Relaxed structures from a DFT study of these cases:
- an inhibitor layer of butylphosphonic acid (bound by BuPO3H2 + OH* → PC4H10O3* + H2O) on amorphous MoO3 with 4.1 OH per nm² (a model of molybdenum's native oxide)
- a full inhibitor layer of butylphosphonic acid (bound by BuPO3H2 + OH* → PC4H10O3* + H2O) on amorphous MoO3 with 4.1 OH per nm² (a model of molybdenum's native oxide)

They can include metastable forms and reference structures, such as a clean host or a free molecule. Learned potentials proposed many of the starting structures, and made any amorphous part.

A slab (C4H15Mo24O77P), relaxed in r2SCAN+rVV10 with the first 43 atoms held:
121
Lattice="13 0 0 -6.5 11.2583 0 0 0 35" pbc="T T F"
O -2.151 4.494 6
O -0.95 9.185 7.228
O 8.567 1.091 7.396
Mo -2.117 4.834 7.626
O -1.539 6.527 7.747
O 6.435 5.624 7.984
O 9.152 5.327 8.115
O -0.499 4.087 8.322
O 10.257 3.019 8.429
O 5.813 8.746 8.506
O 2.169 2.164 8.592
O 3.189 4.625 8.637
Mo -1.074 8.255 8.609
O 0.763 7.199 8.722
Mo 8.963 1.84 8.828
O 2.924 8.847 8.979
O 7.749 3.328 9.081
Mo 7.602 5.463 9.164
O -2.623 8.65 9.317
O 4.824 2.537 9.488
Mo 2.947 3.269 9.6
O 0.022 9.267 9.84
O 9.829 0.616 9.915
O -0.38 1.605 9.936
O 7.693 7.056 9.885
Mo 1.635 8.255 9.87
Mo -0.291 3.282 9.985
O -5.095 9.765 10.029
O 7.378 1.193 10.089
Mo 6.277 8.704 10.109
O -2.503 11.09 10.23
Mo 6.331 2.698 10.397
O 1.331 3.843 10.587
O 6.424 4.612 10.554
O -1.199 6.78 10.633
O 5.244 7.024 10.683
O 5.21 9.742 10.908
Mo -3.538 9.984 10.949
O 9.081 5.018 10.977
O -1.529 3.874 11.064
O 2.178 7.141 11.236
O 3.85 4.557 11.278
O 2.118 9.838 11.312
O 3.052 2.049 11.432
Mo 9.015 0.252 11.621
O 9.071 2.452 11.716
Mo 4.911 5.756 11.891
O -2.722 8.58 11.968
O 5.965 2.432 12.051
Mo 9.674 4.044 12.279
Mo -1.502 7.236 12.261
O 7.067 8.321 12.442
O -4.078 10.899 12.355
O 10.304 0.195 12.677
O 0.177 7.743 12.747
O 7.522 0.497 12.843
O -2.125 5.744 12.93
O 0.858 2.021 12.99
Mo 2.772 1.707 13.113
O 6.098 5.068 13.089
O 3.916 6.67 13.076
Mo 1.953 7.068 13.209
O 11.127 3.103 13.479
O 4.542 0.748 13.619
O 8.626 4.41 13.623
O 3.315 3.117 13.844
O 1.477 5.584 13.84
Mo 6.28 1.159 13.99
Mo -0.512 2.247 14.214
Mo 7.007 8.381 14.178
O -1.825 8.017 14.398
O 2.21 8.194 14.481
O 6.611 2.828 14.617
O 7.005 6.7 14.819
O 5.604 9.272 14.778
O 11.938 0.704 14.854
O 2.155 0.815 14.917
Mo 6.73 4.746 14.923
O -4.55 9.123 14.858
H -2.285 10.694 14.971
H 2.822 9.435 15.082
O 6.556 0.21 15.344
O 0.08 3.186 15.502
O 3.259 10.253 15.495
H -0.744 4.678 15.817
O 5.309 4.837 15.782
O -2.541 10.333 15.843
O -1.443 5.351 15.976
Mo -2.518 8.269 15.959
O 7.996 4.664 16.214
O -3.558 6.792 16.255
Mo 4.84 10.544 16.309
O 10.188 3.049 16.394
Mo -4.39 11.08 16.39
O -6.132 10.773 16.606
Mo 9.941 4.735 16.678
H 10.626 1.637 16.961
H 8.064 6.926 17.117
O -1.27 8.133 17.069
O 10.891 0.732 17.316
O -3.977 9.258 17.491
O 4.928 9.356 17.522
O 2.508 0.862 17.64
O 7.464 7.295 17.829
O 9.989 4.923 18.351
P -4.822 8.481 18.539
H 6.216 9.361 18.624
O 7.049 9.333 19.167
H -3.221 7.062 19.434
H -2.037 9.23 19.402
C -3.719 7.956 19.827
H -3.906 10.783 20.019
C -2.69 9.013 20.251
H 4.941 0.286 20.397
H -4.347 7.63 20.662
C -3.29 10.307 20.788
H -2.056 8.557 21.016
C 4.288 0.026 21.233
H 3.852 0.949 21.614
H -3.964 10.08 21.622
H -1.59 10.854 22.021

A slab (C8H24Mo24O79P2), relaxed in r2SCAN+rVV10 with the first 43 atoms held:
137
Lattice="13 0 0 -6.5 11.2583 0 0 0 35" pbc="T T F"
O -2.151 4.494 6
O -0.95 9.185 7.228
O 8.567 1.091 7.396
Mo -2.117 4.834 7.626
O -1.539 6.527 7.747
O 6.435 5.624 7.984
O 9.152 5.327 8.115
O -0.499 4.087 8.322
O 10.257 3.019 8.429
O 5.813 8.746 8.506
O 2.169 2.164 8.592
O 3.189 4.625 8.637
Mo -1.074 8.255 8.609
O 0.763 7.199 8.722
Mo 8.963 1.84 8.828
O 2.924 8.847 8.979
O 7.749 3.328 9.081
Mo 7.602 5.463 9.164
O -2.623 8.65 9.317
O 4.824 2.537 9.488
Mo 2.947 3.269 9.6
O 0.022 9.267 9.84
O 9.829 0.616 9.915
O -0.38 1.605 9.936
O 7.693 7.056 9.885
Mo 1.635 8.255 9.87
Mo -0.291 3.282 9.985
O -5.095 9.765 10.029
O 7.378 1.193 10.089
Mo 6.277 8.704 10.109
O -2.503 11.09 10.23
Mo 6.331 2.698 10.397
O 1.331 3.843 10.587
O 6.424 4.612 10.554
O -1.199 6.78 10.633
O 5.244 7.024 10.683
O 5.21 9.742 10.908
Mo -3.538 9.984 10.949
O 9.081 5.018 10.977
O -1.529 3.874 11.064
O 2.178 7.141 11.236
O 3.85 4.557 11.278
O 2.118 9.838 11.312
O 3.043 2.048 11.445
Mo 9.014 0.26 11.623
O 9.044 2.45 11.7
Mo 4.909 5.756 11.889
O -2.698 8.583 11.984
O 5.975 2.445 12.053
Mo 9.653 4.033 12.283
Mo -1.5 7.235 12.267
O 7.181 8.253 12.346
O -4.084 10.888 12.348
O 10.315 0.211 12.664
O 0.205 7.764 12.743
O 7.535 0.505 12.849
O -2.129 5.748 12.931
O 0.846 2.015 12.986
Mo 2.762 1.707 13.134
O 6.06 5.092 13.092
O 3.888 6.723 13.064
Mo 1.961 7.084 13.171
O 11.112 3.098 13.407
O 4.566 0.766 13.588
O 8.592 4.416 13.61
O 1.483 5.574 13.69
O 3.286 3.125 13.865
Mo 6.287 1.178 13.993
Mo 7.093 8.352 14.079
Mo -0.527 2.281 14.198
O -1.808 7.926 14.438
O 6.598 2.848 14.631
O 2.17 8.145 14.601
O 5.683 9.32 14.568
O 7.025 6.708 14.794
O -4.466 9.058 14.758
O 2.192 0.752 14.869
O 11.961 0.763 14.887
H 2.572 9.063 14.893
H -2.253 10.604 14.892
Mo 6.736 4.755 14.967
O 6.558 0.223 15.343
O 3.286 10.24 15.34
O 0.098 3.287 15.427
O 5.293 4.875 15.788
O -2.485 10.278 15.78
O 10.119 3.195 16.002
Mo -2.461 8.217 16.021
H -0.644 4.651 16.083
Mo 4.826 10.342 16.113
O 7.951 4.7 16.266
O -3.461 6.706 16.389
Mo -4.345 11.015 16.367
O -1.276 5.278 16.507
O -6.074 10.696 16.558
Mo 9.967 4.701 16.765
O -1.168 8.131 17.079
O 4.838 9.034 17.157
H 7.876 6.984 17.314
O 10.982 0.5 17.412
O -3.877 9.23 17.4
O 2.539 0.837 17.594
H 0.473 1.849 17.645
H -0.721 3.101 17.878
O 7.363 7.513 17.957
C -0.21 2.274 18.38
H 2.164 3.563 18.411
O 9.858 4.349 18.437
P -4.74 8.635 18.611
P 11.538 1.071 18.737
H 0.906 4.731 18.772
H -3.043 7.065 19.099
H 10.125 2.658 19.155
C 1.497 3.915 19.204
O -5.551 9.667 19.289
H -2.049 9.415 19.361
H 6.271 10.585 19.447
O 10.371 1.77 19.5
C 0.56 2.778 19.6
C -3.524 7.868 19.668
O 5.5 11.219 19.688
H 1.135 1.953 20.031
H 2.972 5.245 20.078
C -2.477 8.851 20.195
H -0.895 7.407 20.252
H -0.135 3.122 20.374
C 2.313 4.43 20.38
H -4.071 7.387 20.485
H 0.155 9.656 20.616
H 2.934 3.636 20.801
C -1.351 8.134 20.933
H -2.959 9.58 20.854
H 1.664 4.802 21.177
C -0.291 9.099 21.442
H -1.77 7.56 21.767
H 0.512 8.572 21.959
H -0.719 9.822 22.139

A slab (C12H33Mo24O81P3), relaxed in r2SCAN+rVV10 with the first 43 atoms held:
153
Lattice="13 0 0 -6.5 11.2583 0 0 0 35" pbc="T T F"
O -2.151 4.494 6
O -0.95 9.185 7.228
O 8.567 1.091 7.396
Mo -2.117 4.834 7.626
O -1.539 6.527 7.747
O 6.435 5.624 7.984
O 9.152 5.327 8.115
O -0.499 4.087 8.322
O 10.257 3.019 8.429
O 5.813 8.746 8.506
O 2.169 2.164 8.592
O 3.189 4.625 8.637
Mo -1.074 8.255 8.609
O 0.763 7.199 8.722
Mo 8.963 1.84 8.828
O 2.924 8.847 8.979
O 7.749 3.328 9.081
Mo 7.602 5.463 9.164
O -2.623 8.65 9.317
O 4.824 2.537 9.488
Mo 2.947 3.269 9.6
O 0.022 9.267 9.84
O 9.829 0.616 9.915
O -0.38 1.605 9.936
O 7.693 7.056 9.885
Mo 1.635 8.255 9.87
Mo -0.291 3.282 9.985
O -5.095 9.765 10.029
O 7.378 1.193 10.089
Mo 6.277 8.704 10.109
O -2.503 11.09 10.23
Mo 6.331 2.698 10.397
O 1.331 3.843 10.587
O 6.424 4.612 10.554
O -1.199 6.78 10.633
O 5.244 7.024 10.683
O 5.21 9.742 10.908
Mo -3.538 9.984 10.949
O 9.081 5.018 10.977
O -1.529 3.874 11.064
O 2.178 7.141 11.236
O 3.85 4.557 11.278
O 2.118 9.838 11.312
O 3.007 2.032 11.443
Mo 9.018 0.267 11.634
O 9.057 2.44 11.707
Mo 4.881 5.78 11.881
O -2.711 8.57 11.97
O 5.981 2.462 12.061
Mo 9.65 4.037 12.305
Mo -1.509 7.227 12.265
O 7.204 8.284 12.323
O -4.074 10.866 12.366
O 10.305 0.2 12.695
O 0.208 7.782 12.733
O 7.536 0.547 12.867
O -2.124 5.732 12.911
O 0.777 1.841 13.029
O 6.1 5.115 13.026
Mo 2.683 1.67 13.123
O 3.888 6.735 13.062
Mo 1.937 7.11 13.172
O 11.11 3.08 13.473
O 4.598 0.783 13.553
O 8.609 4.401 13.64
O 1.483 5.595 13.692
O 3.184 3.088 13.873
Mo 6.266 1.27 13.966
Mo 7.074 8.441 14.052
Mo -0.547 2.244 14.294
O -1.79 7.872 14.375
O 5.81 9.608 14.469
O 6.419 2.961 14.634
O 2.199 8.155 14.604
O 6.691 6.842 14.767
O -4.423 8.957 14.789
H -2.155 10.476 14.846
O 2.302 0.668 14.87
Mo 6.398 4.881 14.948
H 2.677 8.993 14.998
O 11.864 0.844 15.213
O 6.579 0.371 15.373
O 0.26 3.26 15.357
O 4.89 4.981 15.64
O 3.414 10.081 15.61
O -2.369 10.164 15.741
O -2.112 4.271 16.028
Mo -2.477 8.092 15.958
O -3.516 6.605 16.21
O 7.512 4.902 16.319
Mo 4.996 10.297 16.262
Mo -4.185 10.978 16.389
O -5.91 10.74 16.658
H 7.555 0.411 16.844
Mo 9.496 4.724 16.857
O 8.774 2.882 17.04
O -1.197 7.863 17.016
O 5.349 8.809 17.006
H 0.025 5.074 17.185
H 5.875 2.672 17.34
O -3.748 9.149 17.385
O 2.81 0.802 17.572
O 8.007 0.58 17.695
H -0.851 2.659 17.732
O 11.124 0.096 17.812
H 6.767 7.881 18.014
H 1.498 3.295 18.134
P 8.039 2.082 18.162
C 0.36 5.124 18.222
C 6.363 2.683 18.32
H 1.222 5.792 18.265
O 7.584 7.551 18.443
O 9.908 4.994 18.468
H 6.44 3.732 18.627
C 0.706 3.738 18.747
H 0.751 1.003 18.83
C -0.491 2.79 18.757
H -0.443 5.573 18.812
P -4.372 8.683 18.78
H 5.293 0.905 18.913
H 3.702 2.867 18.912
H -1.712 9.549 19.047
H -2.605 7.124 19.086
P 11.59 0.219 19.319
C 5.56 1.875 19.346
H -1.314 3.231 19.327
C -0.11 1.433 19.351
O 8.734 2.164 19.483
O -4.954 9.861 19.477
C -3.026 7.944 19.67
H 6.63 9.982 19.698
H 9.639 1.319 19.839
C 4.297 2.603 19.79
H 1.108 3.814 19.764
O 5.61 10.117 19.816
H -0.289 7.689 19.865
H 0.621 10.028 19.884
C -1.968 9.018 19.971
O 10.397 0.586 20.175
H 3.092 0.861 20.25
H 6.185 1.668 20.22
H 4.583 3.545 20.271
H 0.181 1.531 20.403
H -3.432 7.508 20.587
C -0.689 8.435 20.558
C 3.463 1.761 20.745
H -2.39 9.764 20.65
C 0.354 9.515 20.812
H 2.601 2.319 21.115
H 1.27 9.098 21.233
H -0.922 7.906 21.489
H -0.02 10.268 21.51
H 4.054 1.453 21.612

A slab (C16H42Mo24O83P4), relaxed in r2SCAN+rVV10 with the first 43 atoms held:
169
Lattice="13 0 0 -6.5 11.2583 0 0 0 35" pbc="T T F"
O -2.151 4.494 6
O -0.95 9.185 7.228
O 8.567 1.091 7.396
Mo -2.117 4.834 7.626
O -1.539 6.527 7.747
O 6.435 5.624 7.984
O 9.152 5.327 8.115
O -0.499 4.087 8.322
O 10.257 3.019 8.429
O 5.813 8.746 8.506
O 2.169 2.164 8.592
O 3.189 4.625 8.637
Mo -1.074 8.255 8.609
O 0.763 7.199 8.722
Mo 8.963 1.84 8.828
O 2.924 8.847 8.979
O 7.749 3.328 9.081
Mo 7.602 5.463 9.164
O -2.623 8.65 9.317
O 4.824 2.537 9.488
Mo 2.947 3.269 9.6
O 0.022 9.267 9.84
O 9.829 0.616 9.915
O -0.38 1.605 9.936
O 7.693 7.056 9.885
Mo 1.635 8.255 9.87
Mo -0.291 3.282 9.985
O -5.095 9.765 10.029
O 7.378 1.193 10.089
Mo 6.277 8.704 10.109
O -2.503 11.09 10.23
Mo 6.331 2.698 10.397
O 1.331 3.843 10.587
O 6.424 4.612 10.554
O -1.199 6.78 10.633
O 5.244 7.024 10.683
O 5.21 9.742 10.908
Mo -3.538 9.984 10.949
O 9.081 5.018 10.977
O -1.529 3.874 11.064
O 2.178 7.141 11.236
O 3.85 4.557 11.278
O 2.118 9.838 11.312
O 3.009 2.034 11.429
Mo 9.018 0.259 11.635
O 9.05 2.449 11.737
Mo 4.898 5.764 11.873
O -2.685 8.592 11.984
O 5.979 2.461 12.057
Mo 9.643 4.046 12.316
Mo -1.506 7.231 12.267
O 7.197 8.265 12.328
O -4.074 10.874 12.362
O 10.307 0.204 12.693
O 0.23 7.684 12.768
O 7.524 0.515 12.852
O -2.166 5.768 12.922
O 0.776 1.922 13
O 6.113 5.104 13.009
Mo 2.683 1.711 13.12
O 3.852 6.654 13.09
Mo 1.901 6.856 13.134
O 1.423 5.284 13.346
O 11.099 3.162 13.514
O 4.588 0.818 13.567
O 8.581 4.443 13.636
O 3.203 3.139 13.834
Mo 6.283 1.239 13.974
Mo 7.085 8.424 14.059
Mo -0.529 2.307 14.293
O -1.747 7.937 14.408
O 5.904 9.664 14.475
O 6.58 2.914 14.611
O 6.632 6.834 14.764
O 2.032 7.667 14.775
O -4.371 8.838 14.782
H -2.292 10.606 14.762
O 2.253 0.763 14.86
Mo 6.532 4.843 14.915
O 11.885 0.896 15.189
O 6.571 0.329 15.376
O 0.285 3.293 15.372
O 5.024 4.803 15.619
O 3.474 10.154 15.648
O -2.459 10.286 15.665
Mo -2.531 8.208 15.931
O -2 4.285 16.298
O 7.629 4.936 16.288
O 0.502 6.275 16.265
O -3.396 6.65 16.317
P 1.605 7.238 16.323
Mo 5.024 10.371 16.26
H 3.973 7.144 16.421
Mo -4.179 11.148 16.435
O -5.886 10.915 16.729
H 7.606 0.462 16.849
H 3.173 5.609 16.755
Mo 9.559 4.773 17.008
C 3.158 6.679 16.98
O 1.306 8.628 16.988
O 5.435 8.872 16.995
O -1.29 8.27 17.081
H 0.334 8.715 17.125
O 8.807 2.943 17.165
O -3.797 9.305 17.38
H 5.898 2.777 17.453
O 2.851 1.005 17.573
O 8.015 0.621 17.721
O 11.123 0.141 17.851
H 6.78 8.02 17.953
P 8.06 2.103 18.249
H -0.844 2.894 18.246
H 5.421 6.371 18.342
C 6.388 2.714 18.43
O 7.579 7.669 18.414
C 3.351 6.921 18.477
O 9.846 5.066 18.642
H -0.174 5.471 18.56
H 3.487 7.99 18.661
H 6.478 3.738 18.81
H 4.363 5.07 18.826
P -4.384 8.799 18.775
H 5.303 0.909 18.896
H 0.648 1.058 19.036
C 4.558 6.137 18.974
H 2.459 6.613 19.031
H -2.57 7.282 19.014
H 3.717 2.862 19.081
H -1.839 9.805 19.111
H 1.329 3.581 19.21
C -0.663 2.778 19.32
P 11.514 0.116 19.369
C 5.582 1.839 19.401
O -4.977 9.945 19.52
C -0.227 1.345 19.625
O 8.747 2.115 19.574
C -0.028 5.213 19.612
H -0.291 7.916 19.576
C -3.017 8.061 19.634
H 6.588 9.932 19.699
H -1.606 3.003 19.827
C 0.406 3.766 19.772
O 5.557 9.987 19.771
H 0.585 10.251 19.753
H 9.589 1.141 19.926
C 4.329 2.53 19.925
H 0.72 5.89 20.029
C -1.988 9.152 19.979
H -0.966 5.396 20.14
O 10.274 0.356 20.217
H 6.215 1.559 20.248
H 3.12 0.763 20.265
C 4.887 6.416 20.432
C -0.639 8.571 20.38
H 4.625 3.429 20.477
H -3.408 7.571 20.529
H 5.089 7.477 20.588
C 0.402 9.65 20.647
H 0.06 1.247 20.679
C 3.507 1.618 20.823
H 0.641 3.57 20.825
H 5.764 5.853 20.757
H -2.385 9.788 20.775
H 1.357 9.217 20.948
H 4.052 6.136 21.08
H 2.655 2.148 21.251
H -0.763 7.933 21.262
H 0.078 10.326 21.443
H 4.111 1.237 21.652

A slab (C20H51Mo24O85P5), relaxed in r2SCAN+rVV10 with the first 43 atoms held:
185
Lattice="13 0 0 -6.5 11.2583 0 0 0 35" pbc="T T F"
O -2.151 4.494 6
O -0.95 9.185 7.228
O 8.567 1.091 7.396
Mo -2.117 4.834 7.626
O -1.539 6.527 7.747
O 6.435 5.624 7.984
O 9.152 5.327 8.115
O -0.499 4.087 8.322
O 10.257 3.019 8.429
O 5.813 8.746 8.506
O 2.169 2.164 8.592
O 3.189 4.625 8.637
Mo -1.074 8.255 8.609
O 0.763 7.199 8.722
Mo 8.963 1.84 8.828
O 2.924 8.847 8.979
O 7.749 3.328 9.081
Mo 7.602 5.463 9.164
O -2.623 8.65 9.317
O 4.824 2.537 9.488
Mo 2.947 3.269 9.6
O 0.022 9.267 9.84
O 9.829 0.616 9.915
O -0.38 1.605 9.936
O 7.693 7.056 9.885
Mo 1.635 8.255 9.87
Mo -0.291 3.282 9.985
O -5.095 9.765 10.029
O 7.378 1.193 10.089
Mo 6.277 8.704 10.109
O -2.503 11.09 10.23
Mo 6.331 2.698 10.397
O 1.331 3.843 10.587
O 6.424 4.612 10.554
O -1.199 6.78 10.633
O 5.244 7.024 10.683
O 5.21 9.742 10.908
Mo -3.538 9.984 10.949
O 9.081 5.018 10.977
O -1.529 3.874 11.064
O 2.178 7.141 11.236
O 3.85 4.557 11.278
O 2.118 9.838 11.312
O 2.989 2.06 11.456
Mo 9.023 0.254 11.649
O 9.072 2.423 11.634
Mo 4.948 5.729 11.857
O -2.692 8.593 11.968
O 6.013 2.487 12.064
Mo 9.697 3.988 12.254
Mo -1.489 7.241 12.264
O 7.106 8.234 12.41
O -4.103 10.87 12.359
O 10.321 0.184 12.692
O 0.238 7.668 12.765
O 7.573 0.568 12.932
O -2.133 5.768 12.919
O 1.603 5.145 12.953
Mo 2.69 1.651 13.129
O 6.144 5.086 13.068
O 3.87 6.549 13.076
Mo 1.917 6.766 13.122
O 0.838 1.893 13.183
O 11.224 3.053 13.288
O 4.627 0.773 13.395
O 8.761 4.22 13.704
O 3.262 3.012 13.942
Mo 6.223 1.238 13.964
Mo 7.016 8.401 14.138
Mo -0.476 2.548 14.405
O -1.844 8.019 14.438
O 2.597 8.222 14.484
O 6.329 2.946 14.647
O 5.958 9.784 14.569
O 6.407 6.861 14.832
O -4.389 8.563 14.823
O 2.496 0.561 14.944
Mo 6.321 4.845 14.998
O 1.075 6.491 14.978
O 0.454 3.758 15.105
O 6.374 0.346 15.412
O 12.357 1.061 15.4
O -3.106 5.937 15.514
P 1.759 7.699 15.668
O 3.465 10.869 15.663
O 11.035 3.389 15.79
O 4.878 4.902 15.832
Mo -2.688 7.687 15.911
O 0.754 8.812 16.078
O 7.612 4.827 16.201
Mo 5.048 10.603 16.212
Mo 9.635 4.231 16.349
H -0.017 8.445 16.582
Mo 2.081 0.445 16.664
O 8.647 2.567 16.664
O -2.894 9.649 16.667
H 3.687 7.025 16.849
H 8.664 0.129 16.851
O 4.991 9.026 16.896
O -5.753 10.608 16.889
H -0.398 10.877 16.866
O -1.376 7.537 17.009
O 1.559 1.972 17.137
C 2.631 7.112 17.113
H 5.834 2.1 17.333
H 2.264 6.091 17.267
O -4.16 7.416 17.414
H 5.817 7.841 17.465
O 8.183 0.365 17.671
O -0.706 10.465 17.719
O 6.341 7.075 17.846
O 11.367 0.321 17.87
O 10.001 4.629 17.928
P -2.216 10.229 17.926
P 8.13 1.906 17.99
O 3.505 0.314 18.063
H 6.498 3.548 18.064
H -0.083 5.237 18.089
C 6.434 2.458 18.177
H -0.692 2.756 18.238
H 2.731 8.991 18.2
P 7.732 7.451 18.446
C 2.423 7.957 18.373
H 1.354 7.992 18.611
H 3.848 2.817 18.871
H -2.021 8.248 19.122
O 7.673 8.837 19.116
O 8.905 2.242 19.216
C -0.042 5.241 19.182
H 8.079 5.237 19.222
C -0.601 2.784 19.328
H 1.374 3.623 19.322
P 11.664 0.113 19.406
H 0.809 1.132 19.426
H 4.264 7.499 19.37
C -2.284 9.268 19.42
H 6.748 9.346 19.365
C 5.786 2.125 19.517
H -1.041 5.508 19.537
H 0.65 6.025 19.497
H 5.579 1.055 19.566
H 2.999 6.309 19.634
C 3.193 7.387 19.558
C 4.501 2.915 19.745
H -1.594 3.028 19.716
C 0.384 3.88 19.715
C 8.006 6.215 19.704
H -3.326 9.259 19.743
O 5.638 9.99 19.738
H 9.764 1.157 19.794
C -0.17 1.404 19.831
H 4.751 3.98 19.824
H 8.991 6.411 20.142
O 10.337 0.389 20.16
H -0.334 9.873 20.162
H 6.495 2.337 20.324
H 5.945 6.021 20.286
C -1.354 9.752 20.539
H 0.478 3.918 20.807
C 6.908 6.222 20.767
H 3.004 9.153 20.795
H -0.081 1.388 20.923
H 3.384 1.436 20.863
C 2.822 8.079 20.861
H -1.68 10.734 20.895
C 3.762 2.454 20.993
H 1.764 7.923 21.093
H 2.909 3.096 21.217
H 6.823 7.218 21.215
H 7.292 4.202 21.389
H -0.975 7.802 21.355
H 3.407 7.692 21.698
C -1.354 8.769 21.705
H 4.422 2.457 21.865
C 7.152 5.183 21.855
H -2.385 8.597 22.036
H 5.065 4.89 22.359
H 8.092 5.41 22.37
H 0.518 9.456 22.558
C 6.007 5.131 22.858
C -0.512 9.271 22.87
H -0.912 10.208 23.263
H 5.878 6.095 23.356
H 6.18 4.377 23.627
H -0.49 8.548 23.687

A slab (C16H42Mo24O83P4), relaxed in r2SCAN+rVV10 with the first 43 atoms held:
169
Lattice="13 0 0 -6.5 11.2583 0 0 0 35" pbc="T T F"
O -2.151 4.494 6
O -0.95 9.185 7.228
O 8.567 1.091 7.396
Mo -2.117 4.834 7.626
O -1.539 6.527 7.747
O 6.435 5.624 7.984
O 9.152 5.327 8.115
O -0.499 4.087 8.322
O 10.257 3.019 8.429
O 5.813 8.746 8.506
O 2.169 2.164 8.592
O 3.189 4.625 8.637
Mo -1.074 8.255 8.609
O 0.763 7.199 8.722
Mo 8.963 1.84 8.828
O 2.924 8.847 8.979
O 7.749 3.328 9.081
Mo 7.602 5.463 9.164
O -2.623 8.65 9.317
O 4.824 2.537 9.488
Mo 2.947 3.269 9.6
O 0.022 9.267 9.84
O 9.829 0.616 9.915
O -0.38 1.605 9.936
O 7.693 7.056 9.885
Mo 1.635 8.255 9.87
Mo -0.291 3.282 9.985
O -5.095 9.765 10.029
O 7.378 1.193 10.089
Mo 6.277 8.704 10.109
O -2.503 11.09 10.23
Mo 6.331 2.698 10.397
O 1.331 3.843 10.587
O 6.424 4.612 10.554
O -1.199 6.78 10.633
O 5.244 7.024 10.683
O 5.21 9.742 10.908
Mo -3.538 9.984 10.949
O 9.081 5.018 10.977
O -1.529 3.874 11.064
O 2.178 7.141 11.236
O 3.85 4.557 11.278
O 2.118 9.838 11.312
O 2.998 2.068 11.444
Mo 9.012 0.257 11.644
O 9.07 2.431 11.659
Mo 4.936 5.736 11.863
O -2.66 8.62 11.987
O 6 2.484 12.062
Mo 9.679 4.005 12.272
Mo -1.493 7.237 12.264
O -4.121 10.89 12.336
O 7.303 8.256 12.406
O 10.315 0.199 12.681
O 0.231 7.673 12.765
O 7.547 0.553 12.908
O -2.161 5.767 12.909
O 1.589 5.152 12.98
Mo 2.651 1.669 13.107
O 0.801 1.969 13.109
O 6.153 5.117 13.054
O 3.863 6.557 13.083
Mo 1.906 6.776 13.133
O -1.793 3.116 13.335
O 4.591 0.774 13.431
O 8.683 4.268 13.683
Mo 6.209 1.219 13.961
O 3.234 3.004 13.954
Mo 7.164 8.433 14.127
Mo -0.492 2.503 14.404
O 5.949 9.677 14.446
O -1.857 7.899 14.464
O 2.568 8.214 14.492
O 6.356 2.938 14.641
O 2.307 0.521 14.819
O 6.722 6.842 14.81
O -4.295 8.837 14.948
Mo 6.451 4.822 14.961
O 1.042 6.498 14.992
O 0.441 3.636 15.23
O 12.346 0.955 15.29
O 6.391 0.325 15.394
O 3.442 10.772 15.465
O 4.991 4.998 15.742
O -3.012 5.81 15.668
P 1.742 7.693 15.691
O 10.989 3.215 15.852
Mo -2.638 7.581 15.977
O 0.749 8.809 16.133
Mo 4.975 10.539 16.104
O 7.675 4.76 16.248
Mo -4.168 10.922 16.36
Mo 9.621 4.071 16.466
H -0.035 8.408 16.599
O -2.634 9.697 16.591
O 8.573 2.437 16.735
O 4.932 8.941 16.748
H 7.501 0.028 16.802
H 3.681 6.969 16.818
O -5.778 10.434 16.789
C 2.635 7.082 17.111
O -1.323 7.531 17.069
H 5.757 2.307 17.274
H 2.242 6.071 17.269
H -2.002 9.927 17.283
O -4.112 7.513 17.383
O 2.81 0.791 17.526
H 5.884 7.959 17.46
O 7.856 0.225 17.692
O 11.287 0.236 17.756
H -0.066 5.157 17.79
O 6.419 7.227 17.897
P 7.959 1.763 18.021
H -0.647 2.672 17.971
O 10.006 4.414 18.053
C 6.318 2.455 18.203
H 2.824 8.946 18.208
H 6.46 3.537 18.315
C 2.488 7.921 18.383
P 7.825 7.549 18.481
H 1.429 7.989 18.655
H 3.698 2.819 18.867
H 1.485 3.556 18.933
C 0.037 5.156 18.879
H 0.897 1.007 18.999
C -0.48 2.696 19.052
H 8.131 5.295 19.088
H 5.246 0.865 19.195
H 0.733 5.949 19.158
O -5.127 8.909 19.186
P 11.742 0.059 19.263
O 8.764 1.961 19.253
H -0.938 5.409 19.298
H 4.34 7.351 19.291
C 5.559 1.894 19.406
C 0.514 3.801 19.379
H 6.912 9.414 19.365
C -0.015 1.316 19.519
H -1.447 2.933 19.508
C 3.277 7.31 19.536
H 3.018 6.247 19.629
C 8.094 6.231 19.649
O 5.725 9.933 19.575
H 9.801 1.033 19.752
C 4.338 2.737 19.751
H 4.669 3.754 19.994
O 10.499 0.376 20.126
H 9.087 6.369 20.086
H 6.028 6.079 20.239
H 6.227 1.845 20.272
H 0.671 3.84 20.463
H 0.207 1.314 20.591
H 3.162 1.161 20.655
C 7.007 6.161 20.723
H 3.286 9.085 20.775
C 3.552 2.149 20.913
C 3.023 8.029 20.853
H 7.266 4.052 21.048
H 1.97 7.959 21.141
H 2.705 2.781 21.184
H 6.989 7.089 21.303
C 7.208 4.966 21.65
H 3.619 7.595 21.658
H 4.185 2.039 21.797
H 5.121 4.732 22.192
H 8.176 5.054 22.154
C 6.093 4.845 22.679
H 6.242 3.982 23.329
H 6.043 5.735 23.31
